Relaxed structures: Im-3m Ir3Ge7(110) on P3121 Te(10-10)

1 cell of Ir3Ge7(110) on 2 of Te(10-10), with [1-11] along [1-21-3]; the film is strained by +3.0% and −3.0% in the plane and +0.2% along its normal. The learned potential PET-MAD placed the film on the substrate, for up to three pairs of terminations. DFT then relaxed up to 6 Å on each side of the interface, with the rest of the substrate held and the rest of the film rigid, and the same atoms of each slab alone.

The interface (28 Ge, 12 Ir and 36 Te atoms), relaxed in r2SCAN+rVV10:
76
Lattice="4.4666 5.9503 0 -4.4666 5.9503 0 0 0 48" pbc="T T F"
Te -1.718 5.838 6.541
Te 2.749 5.838 6.541
Te 1.069 1.902 7.454
Te 1.069 7.852 7.454
Te -1.65 3.876 8.566
Te 2.817 3.876 8.566
Te -3.894 5.936 10.462
Te 0.573 5.936 10.462
Te -1.185 1.983 11.475
Te -1.185 7.934 11.475
Te 0.592 3.967 12.501
Te 0.592 9.917 12.501
Te -1.641 5.95 14.317
Te 2.826 5.95 14.317
Te 1.048 1.983 15.343
Te 1.048 7.934 15.343
Te -1.641 3.967 16.369
Te 2.826 3.967 16.369
Te -3.874 5.95 18.185
Te 0.592 5.95 18.185
Te -1.185 1.983 19.212
Te -1.185 7.934 19.212
Te 0.592 3.967 20.238
Te 0.592 9.917 20.238
Te -1.641 5.95 22.054
Te 2.826 5.95 22.054
Te 1.048 1.983 23.08
Te 1.048 7.934 23.08
Te -1.531 3.957 23.976
Te 3.141 4.34 24.267
Te 0.404 0.612 25.328
Te 0.634 5.972 26.31
Te -1.361 7.801 26.959
Te 2.421 7.877 27.834
Te 0.138 3.881 28.287
Te -3.846 5.355 28.582
Ge -0.587 8.591 29.346
Ir 1.497 7.546 30.313
Ir 1.788 3.429 30.423
Ge 3.087 5.556 30.415
Ge 0.201 5.466 30.47
Ge -2.857 4.018 30.832
Ge -2.926 6.953 30.778
Ge 0.154 3.484 32.354
Ir -1.449 5.479 32.365
Ge 0.142 7.468 32.44
Ge 3.055 7.468 32.364
Ge -1.34 9.452 32.472
Ir 0.196 11.431 32.458
Ge -2.837 4.02 33.948
Ge -2.881 6.937 33.933
Ge 0.079 5.479 34.446
Ir 1.579 3.452 34.464
Ge 3.116 5.472 34.476
Ir 1.621 7.492 34.476
Ge -0.634 2.493 35.482
Ge -0.633 8.442 35.482
Ge -1.365 5.492 36.496
Ir -2.866 7.486 36.464
Ir 1.599 9.413 36.464
Ge 0.1 11.406 36.494
Ge 1.595 3.967 37.059
Ge 1.603 6.981 37.057
Ir 0.17 5.488 38.445
Ir 3.026 5.468 38.443
Ge 0.066 1.483 38.518
Ge -1.336 3.518 38.524
Ge -1.409 7.473 38.62
Ge 0.145 9.43 38.62
Ge 1.766 4.182 40.294
Ge 1.435 6.769 40.292
Ir -3.06 7.593 40.509
Ir 1.789 9.312 40.515
Ge -1.443 5.65 40.687
Ge 0.153 11.252 40.691
Ge -0.638 2.5 41.412

The strained slab of Im-3m Ir3Ge7(110) alone (28 Ge and 12 Ir atoms), relaxed in r2SCAN+rVV10:
40
Lattice="4.4666 5.9503 0 -4.4666 5.9503 0 0 0 25.6" pbc="T T F"
Ge -0.628 8.374 6.795
Ge 0.198 5.24 7.612
Ge 2.989 5.554 7.63
Ir 1.817 3.283 7.741
Ir 1.391 7.515 7.741
Ge -2.793 3.898 8.271
Ge -2.935 6.9 8.278
Ge 0.157 3.41 9.671
Ge 3.049 7.393 9.674
Ir -1.454 5.38 9.763
Ge 0.064 7.345 9.776
Ge -1.325 9.393 9.78
Ir 0.186 11.365 9.757
Ge -2.851 3.926 11.266
Ge -2.883 6.869 11.265
Ir 1.587 3.383 11.788
Ge 0.088 5.393 11.801
Ge 3.111 5.399 11.798
Ir 1.612 7.411 11.788
Ge -0.634 2.417 12.801
Ge -0.633 8.366 12.801
Ge -1.366 5.416 13.815
Ir -2.866 7.411 13.783
Ir 1.599 9.337 13.784
Ge 0.1 11.33 13.813
Ge 1.594 3.892 14.379
Ge 1.602 6.905 14.376
Ge 0.066 1.407 15.837
Ge -1.336 3.443 15.843
Ir 0.169 5.412 15.765
Ir 3.025 5.392 15.762
Ge -1.409 7.398 15.939
Ge 0.144 9.354 15.94
Ge 1.766 4.106 17.613
Ge 1.434 6.693 17.611
Ir -3.06 7.517 17.828
Ir 1.789 9.236 17.834
Ge -1.444 5.574 18.006
Ge 0.152 11.176 18.01
Ge -0.638 2.424 18.731

The interface (28 Ge, 12 Ir and 36 Te atoms), relaxed in r2SCAN+rVV10:
76
Lattice="4.4666 5.9503 0 -4.4666 5.9503 0 0 0 50.4" pbc="T T F"
Te -1.718 5.838 7.686
Te 2.749 5.838 7.686
Te 1.069 1.902 8.599
Te 1.069 7.852 8.599
Te -1.65 3.876 9.711
Te 2.817 3.876 9.711
Te -3.894 5.936 11.607
Te 0.573 5.936 11.607
Te -1.185 1.983 12.62
Te -1.185 7.934 12.62
Te 0.592 3.967 13.646
Te 0.592 9.917 13.646
Te -1.641 5.95 15.462
Te 2.826 5.95 15.462
Te 1.048 1.983 16.489
Te 1.048 7.934 16.489
Te -1.641 3.967 17.515
Te 2.826 3.967 17.515
Te -3.874 5.95 19.331
Te 0.592 5.95 19.331
Te -1.185 1.983 20.357
Te -1.185 7.934 20.357
Te 0.592 3.967 21.383
Te 0.592 9.917 21.383
Te -1.641 5.95 23.199
Te 2.826 5.95 23.199
Te 1.048 1.983 24.225
Te 1.048 7.934 24.225
Te -1.622 3.973 25.231
Te 2.894 3.975 25.186
Te 0.68 5.866 27.084
Te -3.873 5.819 27.155
Te 3.154 7.568 28.058
Te -0.617 7.902 28.706
Te 0.838 3.633 28.764
Te -3.672 5.177 30.242
Ge 2.197 6.563 30.868
Ge -0.832 6.446 30.967
Ir 0.664 8.522 30.985
Ir 0.728 4.619 31.117
Ge -1.469 3.469 31.81
Ge -1.58 9.493 31.896
Ge 3.73 6.59 32.941
Ge -2.348 6.593 32.997
Ir 0.702 10.436 32.967
Ir 0.7 2.662 33.119
Ge 0.704 8.004 33.45
Ge 0.712 5.115 33.534
Ge -2.303 4.594 35.023
Ir -0.716 6.587 35.014
Ir 2.126 6.584 35.018
Ge -0.746 10.561 35.029
Ge -0.78 2.6 35.072
Ge -2.271 8.571 35.078
Ge 0.704 5.107 36.567
Ge 0.704 8.058 36.567
Ir 0.704 2.642 37.105
Ge -2.243 6.579 37.083
Ge 3.654 6.581 37.084
Ir 0.711 10.518 37.107
Ge -1.528 3.602 38.226
Ge -1.531 9.554 38.23
Ir 0.704 4.596 39.038
Ir 0.702 8.564 39.038
Ge -0.794 6.58 39.112
Ge 2.203 6.579 39.112
Ge 0.7 2.152 39.696
Ge -3.76 5.055 39.694
Ir -2.313 6.581 41.041
Ir 3.72 6.578 41.041
Ge -0.723 4.658 41.279
Ge 2.135 4.651 41.28
Ge -0.716 8.498 41.282
Ge 2.135 8.501 41.279
Ge 0.704 2.08 42.696
Ge -3.769 5.153 42.704

The strained slab of Im-3m Ir3Ge7(110) alone (28 Ge and 12 Ir atoms), relaxed in r2SCAN+rVV10:
40
Lattice="4.4666 5.9503 0 -4.4666 5.9503 0 0 0 25.6" pbc="T T F"
Ge -0.649 6.585 6.883
Ge 2.094 6.585 6.878
Ir 0.722 4.657 7.227
Ir 0.722 8.513 7.225
Ge -1.512 3.609 7.772
Ge -1.512 9.558 7.773
Ge -2.315 6.584 8.939
Ge 3.756 6.584 8.938
Ir 0.722 2.677 9.054
Ir 0.721 10.492 9.053
Ge 0.722 5.109 9.567
Ge 0.722 8.058 9.566
Ge -0.751 2.591 11.047
Ge -2.273 4.623 11.048
Ir -0.7 6.582 11.04
Ir 2.141 6.582 11.041
Ge -2.274 8.542 11.049
Ge -0.749 10.574 11.05
Ge 0.719 5.109 12.583
Ge 0.719 8.06 12.583
Ir 0.719 2.643 13.12
Ge -2.228 6.581 13.099
Ge 3.67 6.582 13.1
Ir 0.727 10.52 13.123
Ge -1.512 3.603 14.242
Ge -1.515 9.556 14.245
Ir 0.72 4.597 15.054
Ge -0.778 6.581 15.127
Ge 2.218 6.58 15.127
Ir 0.718 8.565 15.053
Ge 0.715 2.154 15.712
Ge -3.744 5.057 15.71
Ir -2.297 6.582 17.057
Ir 3.736 6.58 17.056
Ge -0.707 4.659 17.294
Ge 2.15 4.652 17.296
Ge -0.701 8.5 17.297
Ge 2.151 8.502 17.295
Ge 0.719 2.082 18.712
Ge -3.754 5.155 18.72

The interface (28 Ge, 12 Ir and 36 Te atoms), relaxed in r2SCAN+rVV10:
76
Lattice="4.4666 5.9503 0 -4.4666 5.9503 0 0 0 48" pbc="T T F"
Te -1.718 5.838 6.632
Te 2.749 5.838 6.632
Te 1.069 1.902 7.545
Te 1.069 7.852 7.545
Te -1.65 3.876 8.657
Te 2.817 3.876 8.657
Te -3.894 5.936 10.553
Te 0.573 5.936 10.553
Te -1.185 1.983 11.566
Te -1.185 7.934 11.566
Te 0.592 3.967 12.592
Te 0.592 9.917 12.592
Te -1.641 5.95 14.408
Te 2.826 5.95 14.408
Te 1.048 1.983 15.434
Te 1.048 7.934 15.434
Te -1.641 3.967 16.46
Te 2.826 3.967 16.46
Te -3.874 5.95 18.276
Te 0.592 5.95 18.276
Te -1.185 1.983 19.302
Te -1.185 7.934 19.302
Te 0.592 3.967 20.328
Te 0.592 9.917 20.328
Te -1.641 5.95 22.144
Te 2.826 5.95 22.144
Te 1.048 1.983 23.17
Te 1.048 7.934 23.17
Te -1.551 3.976 24.186
Te 2.9 3.99 24.19
Te 0.556 5.614 25.946
Te -3.74 5.645 26.044
Te -1.412 7.382 26.936
Te 3.235 7.368 27.317
Te 0.839 3.434 28.591
Te 0.511 9.27 28.618
Ge 2.885 5.411 29.055
Ge -1.622 6.658 29.691
Ge -0.174 0.485 30.938
Ge 1.401 6.452 30.927
Ir 1.399 2.322 31.081
Ir -0.191 8.271 31.102
Ge -3.25 4.37 31.183
Ge 0.011 4.378 31.159
Ge 2.844 3.879 32.434
Ge -1.627 6.888 32.61
Ge -0.1 2.353 33.101
Ir -1.618 4.372 33.08
Ir 2.845 6.319 33.064
Ge 1.325 8.297 33.1
Ge -3.86 5.349 34.089
Ge 0.619 5.35 34.091
Ir 2.846 4.394 35.047
Ge 1.351 2.382 35.127
Ir -1.621 6.3 35.076
Ge -0.119 8.333 35.126
Ge -1.62 3.848 35.607
Ge 2.85 6.851 35.61
Ir -0.21 2.375 37.112
Ir 1.439 8.328 37.114
Ge 1.359 4.341 37.18
Ge -3.105 6.36 37.179
Ge -0.13 6.36 37.18
Ge -0.132 10.293 37.18
Ge -1.62 3.834 38.641
Ge 2.846 6.871 38.639
Ir 2.844 4.422 39.139
Ir -1.619 6.287 39.138
Ge -0.206 8.328 39.349
Ge 1.43 2.376 39.361
Ge 0.614 5.344 40.477
Ge -3.857 5.357 40.481
Ir -1.624 4.311 40.977
Ir 2.846 6.401 40.976
Ge -0.218 2.382 41.338
Ge 1.444 8.329 41.316

The strained slab of Im-3m Ir3Ge7(110) alone (28 Ge and 12 Ir atoms), relaxed in r2SCAN+rVV10:
40
Lattice="4.4666 5.9503 0 -4.4666 5.9503 0 0 0 25.6" pbc="T T F"
Ge -1.619 7.054 6.944
Ge 2.846 4.114 7.306
Ge -2.912 4.141 8.242
Ge -0.329 4.142 8.243
Ge 0.094 0.336 8.5
Ge 1.133 6.286 8.5
Ir 1.433 2.399 8.591
Ir -0.207 8.349 8.591
Ge 2.846 3.854 10.041
Ge -1.62 6.834 9.998
Ge -0.127 2.397 10.527
Ir -1.621 4.379 10.549
Ir 2.846 6.346 10.481
Ge 1.353 8.347 10.528
Ge -3.856 5.343 11.428
Ge 0.615 5.343 11.429
Ge 1.338 2.375 12.549
Ir 2.846 4.41 12.487
Ir -1.621 6.318 12.495
Ge -0.113 8.325 12.549
Ge -1.622 3.846 13.028
Ge 2.848 6.849 13.031
Ir -0.212 2.373 14.532
Ir 1.436 8.326 14.534
Ge 1.357 4.339 14.601
Ge -3.107 6.358 14.6
Ge -0.132 6.358 14.6
Ge -0.134 10.291 14.6
Ge -1.622 3.832 16.061
Ge 2.844 6.869 16.059
Ir 2.842 4.42 16.559
Ir -1.622 6.285 16.558
Ge 1.428 2.374 16.782
Ge -0.208 8.326 16.769
Ge 0.612 5.342 17.897
Ge -3.859 5.355 17.902
Ir -1.626 4.309 18.397
Ir 2.844 6.399 18.397
Ge 1.442 8.327 18.736
Ge -0.22 2.38 18.759
